Relaxed crystal structures

SiSe2 (P21/c), relaxed in r2SCAN+D4:
{"group": "P2_1/c", "cell": {"a": 6.504, "b": 8.257, "c": 6.171, "beta": 102.93}, "sites": [["Si", "4e", 0.1223, 0.1351, 0.1166], ["Se", "4e", 0.2553, 0.363, -0.0079], ["Se", "4e", 0.2339, 0.8912, 1.0092]]}

GeSe2 (P21/c), relaxed in r2SCAN+D4:
{"group": "P2_1/c", "cell": {"a": 6.389, "b": 8.529, "c": 6.294, "beta": 101.13}, "sites": [["Ge", "4e", 0.1274, 0.1364, 0.1256], ["Se", "4e", 0.2614, 0.3699, 1.0025], ["Se", "4e", 0.2452, 0.8931, 0.0055]]}

GeSiSe4 (P21), relaxed in r2SCAN+D4:
{"group": "P2_1", "cell": {"a": 6.452, "b": 8.404, "c": 6.231, "beta": 101.89}, "sites": [["Si", "2a", 0.126, 0.136, 0.869], ["Ge", "2a", 0.8761, 0.864, 0.6281], ["Se", "2a", 0.2596, 0.3634, 0.7548], ["Se", "2a", 0.7427, 0.6308, 0.762], ["Se", "2a", 0.2457, 0.8991, 0.7584], ["Se", "2a", 0.7681, 0.1145, 0.7443]]}

GeSeS (Pc), relaxed in r2SCAN+D4:
{"group": "Pc", "cell": {"a": 6.276, "b": 8.403, "c": 6.148, "beta": 101.36}, "sites": [["Ge", "2a", 0.126, 0.8916, 0.125], ["Ge", "2a", 0.8755, 0.6183, 0.8796], ["S", "2a", 0.26, 0.1073, 0.9896], ["S", "2a", 0.2314, 0.6562, 0.0126], ["Se", "2a", 0.7459, 0.3768, -0.0061], ["Se", "2a", 0.7473, 0.8639, 0.9966]]}

GeSeS (P-1), relaxed in r2SCAN+D4:
{"group": "P-1", "cell": {"a": 6.357, "b": 8.306, "c": 6.156, "alpha": 89.16, "beta": 102.85, "gamma": 90.12}, "sites": [["Ge", "2i", 0.1263, 0.1331, 0.1235], ["Ge", "2i", 0.1279, 0.3601, 0.6318], ["S", "2i", 0.2526, 0.3575, 1.0006], ["S", "2i", 0.229, 0.8966, 0.0093], ["Se", "2i", 0.2675, 0.1235, 0.5107], ["Se", "2i", 0.2483, 0.6098, 0.513]]}

Sc2SeSCl2 (P2/c), relaxed in r2SCAN+D4:
{"group": "P2/c", "cell": {"a": 6.409, "b": 7.449, "c": 6.404, "beta": 109.2}, "sites": [["Sc", "4g", 0.7433, 0.142, 0.5047], ["Se", "2e", 0, 0.1182, 0.25], ["S", "2f", 0.5, 0.9001, 0.25], ["Cl", "2e", 0, 0.6341, 0.25], ["Cl", "2f", 0.5, 0.3692, 0.25]]}

Sc4Se3SCl4 (Cmm2), relaxed in r2SCAN+D4:
{"group": "Cmm2", "cell": {"a": 7.458, "b": 10.581, "c": 7.449}, "sites": [["Sc", "4e", 0, 0.2441, 0.142], ["Sc", "4d", 0.2489, 0, 0.8568], ["S", "2a", 0, 0, 0.0986], ["Se", "2b", 0, 0.5, 0.1166], ["Se", "4c", 0.25, 0.25, 0.8816], ["Cl", "4c", 0.25, 0.25, 0.3653], ["Cl", "2a", 0, 0, 0.6294], ["Cl", "2b", 0, 0.5, 0.6328]]}

Sc4Se3SCl4 (P21/m), relaxed in r2SCAN+D4:
{"group": "P2_1/m", "cell": {"a": 21.141, "b": 3.731, "c": 7.467, "beta": 89.84}, "sites": [["Sc", "2e", 0.182, 0.25, 0.136], ["Sc", "2e", 0.436, 0.25, 0.1428], ["Sc", "2e", 0.6891, 0.25, 0.1458], ["Sc", "2e", 0.942, 0.25, 0.1446], ["S", "2e", 0.0614, 0.25, 0.095], ["Se", "2e", 0.3094, 0.25, 0.1147], ["Se", "2e", 0.5629, 0.25, 0.1174], ["Se", "2e", 0.8156, 0.25, 0.1241], ["Cl", "2e", 0.0569, 0.25, 0.631], ["Cl", "2e", 0.311, 0.25, 0.6305], ["Cl", "2e", 0.5639, 0.25, 0.6338], ["Cl", "2e", 0.8197, 0.25, 0.6405]]}

Sc4Se3SCl4 (Pm), relaxed in r2SCAN+D4:
{"group": "Pm", "cell": {"a": 6.544, "b": 7.52, "c": 6.101, "beta": 91.18}, "sites": [["Sc", "1a", 0.272, 0, 0], ["Sc", "1b", 0.267, 0.5, -0.0018], ["Sc", "2c", 0.7303, 0.2471, 0.0127], ["S", "1a", 0.5879, 0, 0.2311], ["Se", "1b", 0.5875, 0.5, 0.2578], ["Se", "2c", 0.4117, 0.2505, 0.7507], ["Cl", "2c", 0.0835, 0.2482, 0.229], ["Cl", "1a", 0.9179, 0, 0.7809], ["Cl", "1b", 0.9149, 0.5, 0.7839]]}

Sc4Se3SCl4 (P3m1), relaxed in r2SCAN+D4:
{"group": "P3m1", "cell": {"a": 7.519, "c": 6.065}, "sites": [["Sc", "3d", 0.1651, 0.8349, 0], ["Sc", "1c", "2/3", "1/3", -0.003], ["S", "1a", 0, 0, 0.2027], ["Se", "3d", 0.5002, 0.4998, 0.2315], ["Cl", "3d", 0.8331, 0.1669, 0.7447], ["Cl", "1b", "1/3", "2/3", 0.7495]]}

Sc4Se3SCl4 (P2/c), relaxed in r2SCAN+D4:
{"group": "P2/c", "cell": {"a": 12.943, "b": 7.456, "c": 6.468, "beta": 109.62}, "sites": [["Sc", "4g", 0.8797, 0.1414, 0.4939], ["Sc", "4g", 0.6264, 0.144, 0.9984], ["S", "2e", 0, 0.0994, 0.25], ["Se", "4g", 0.2478, 0.1173, 0.7539], ["Se", "2f", 0.5, 0.117, 0.25], ["Cl", "2e", 0, 0.632, 0.25], ["Cl", "4g", 0.2458, 0.6339, 0.7532], ["Cl", "2f", 0.5, 0.6324, 0.25]]}
